Relaxed structures: KGaPo2

In KGaPo2, every Po atom was replaced by S, Se or Te. Each began in the structure of KGaPo2, and the atoms and the lattice relaxed within its symmetry.

KGaPo2 (I4/mcm), relaxed in HISS:
{"group": "I4/mcm", "cell": {"a": 8.831, "c": 7.157}, "sites": [["Ga", "4b", 0, 0.5, 0.25], ["K", "4a", 0, 0, 0.25], ["Po", "8h", 0.1656, 0.3344, 0.5]]}

KGaS2 (I4/mcm), relaxed in PBEsol:
{"group": "I4/mcm", "cell": {"a": 7.62, "c": 6.21}, "sites": [["Ga", "4b", 0, 0.5, 0.25], ["K", "4a", 0, 0, 0.25], ["S", "8h", 0.1585, 0.3415, 0.5]]}

KGaS2 (I4/mcm), relaxed in HISS:
{"group": "I4/mcm", "cell": {"a": 7.721, "c": 6.214}, "sites": [["Ga", "4b", 0, 0.5, 0.25], ["K", "4a", 0, 0, 0.25], ["S", "8h", 0.1542, 0.3458, 0.5]]}

KGaSe2 (I4/mcm), relaxed in PBEsol:
{"group": "I4/mcm", "cell": {"a": 7.932, "c": 6.472}, "sites": [["Ga", "4b", 0, 0.5, 0.25], ["K", "4a", 0, 0, 0.25], ["Se", "8h", 0.1628, 0.3372, 0.5]]}

KGaSe2 (I4/mcm), relaxed in r2SCAN:
{"group": "I4/mcm", "cell": {"a": 8.05, "c": 6.51}, "sites": [["Ga", "4b", 0, 0.5, 0.25], ["K", "4a", 0, 0, 0.25], ["Se", "8h", 0.1597, 0.3403, 0.5]]}

KGaSe2 (I4/mcm), relaxed in HISS:
{"group": "I4/mcm", "cell": {"a": 8.053, "c": 6.49}, "sites": [["Ga", "4b", 0, 0.5, 0.25], ["K", "4a", 0, 0, 0.25], ["Se", "8h", 0.1579, 0.3421, 0.5]]}

KGaTe2 (I4/mcm), relaxed in PBEsol:
{"group": "I4/mcm", "cell": {"a": 8.463, "c": 6.909}, "sites": [["Ga", "4b", 0, 0.5, 0.25], ["K", "4a", 0, 0, 0.25], ["Te", "8h", 0.1683, 0.3317, 0.5]]}

KGaTe2 (I4/mcm), relaxed in r2SCAN:
{"group": "I4/mcm", "cell": {"a": 8.631, "c": 7.001}, "sites": [["Ga", "4b", 0, 0.5, 0.25], ["K", "4a", 0, 0, 0.25], ["Te", "8h", 0.1638, 0.3362, 0.5]]}

KGaTe2 (I4/mcm), relaxed in HISS:
{"group": "I4/mcm", "cell": {"a": 8.626, "c": 6.978}, "sites": [["Ga", "4b", 0, 0.5, 0.25], ["K", "4a", 0, 0, 0.25], ["Te", "8h", 0.162, 0.338, 0.5]]}

KGaSe2 (I4/mcm), held on the lattice of KGaPo2, relaxed in HSE06:
{"group": "I4/mcm", "cell": {"a": 8.853, "c": 7.189}, "sites": [["Ga", "4b", 0, 0.5, 0.25], ["K", "4a", 0, 0, 0.25], ["Se", "8h", 0.1407, 0.3593, 0.5]]}

KGaSe2 (I4/mcm), held on the lattice of KGaPo2, relaxed in PBEsol:
{"group": "I4/mcm", "cell": {"a": 8.664, "c": 7.072}, "sites": [["Ga", "4b", 0, 0.5, 0.25], ["K", "4a", 0, 0, 0.25], ["Se", "8h", 0.1449, 0.3551, 0.5]]}

KGaSe2 (I4/mcm), held on the lattice of KGaPo2, relaxed in r2SCAN:
{"group": "I4/mcm", "cell": {"a": 8.835, "c": 7.186}, "sites": [["Ga", "4b", 0, 0.5, 0.25], ["K", "4a", 0, 0, 0.25], ["Se", "8h", 0.1417, 0.3583, 0.5]]}

KGaSe2 (I4/mcm), held on the lattice of KGaPo2, relaxed in HISS:
{"group": "I4/mcm", "cell": {"a": 8.829, "c": 7.157}, "sites": [["Ga", "4b", 0, 0.5, 0.25], ["K", "4a", 0, 0, 0.25], ["Se", "8h", 0.1397, 0.3603, 0.5]]}
